Relaxed surfaces of Y (P63/mmc)

Miller indices refer to the conventional cell with roughly a = 3.7 Å, c = 5.8 Å. A slab's termination, or an adsorbate's site, needn't be the most stable one. Unless it was free, the lattice is the bulk crystal's, which may come from another functional.

A (0001) slab with N added as an adsorbate (NY12, net moment 5.1 μB), relaxed in RPBE with the first 6 atoms held:
13
Lattice="0 6.3736 0 -5.5197 3.1868 0 0 0 24.0664" pbc="T T F"
Y -3.68 2.125 6.488
Y 0 2.125 6.488
Y -1.84 5.311 6.488
Y -1.84 1.062 9.29
Y -3.68 4.249 9.29
Y 0 4.249 9.29
Y -3.68 2.125 12.236
Y -1.84 5.312 12.236
Y 0 2.125 12.255
Y -1.816 1.082 15.115
Y 0 4.213 15.114
Y -3.704 4.268 15.115
N 0 2.121 15.542

A (20-23) slab (Y18, net moment 10.7 μB), relaxed in r2SCAN:
18
Lattice="3.6407 0 0 1.8203 15.0908 0 0 0 25.3316" pbc="T T F"
Y 1.82 0.268 7.945
Y 1.82 4.023 7.977
Y 3.641 6.936 8.882
Y 3.641 10.819 9.074
Y 3.641 2.065 10.314
Y 1.82 13.635 10.323
Y 1.82 5.067 11.361
Y 1.82 8.676 11.405
Y 3.641 11.541 12.491
Y 1.82 0.226 12.841
Y 3.641 3.091 13.927
Y 3.641 6.7 13.97
Y 1.82 9.702 15.017
Y 1.82 13.223 15.009
Y 1.82 0.948 16.258
Y 1.82 4.831 16.45
Y 3.641 7.744 17.355
Y 3.641 11.499 17.386

A (20-21) slab (Y14, net moment 3.1 μB), relaxed in r2SCAN:
14
Lattice="3.6407 0 0 1.8203 12.1739 0 0 0 24.6898" pbc="T T F"
Y 1.82 1.192 7.806
Y 1.82 10.384 7.989
Y 1.82 6.882 9.201
Y 3.641 3.691 9.533
Y 3.641 0.333 10.733
Y 3.641 9.399 10.869
Y 3.641 6.002 12.173
Y 1.82 2.905 12.517
Y 3.641 11.682 13.821
Y 1.82 8.575 13.956
Y 1.82 5.217 15.157
Y 3.641 2.025 15.489
Y 1.82 10.697 16.701
Y 3.641 7.716 16.884
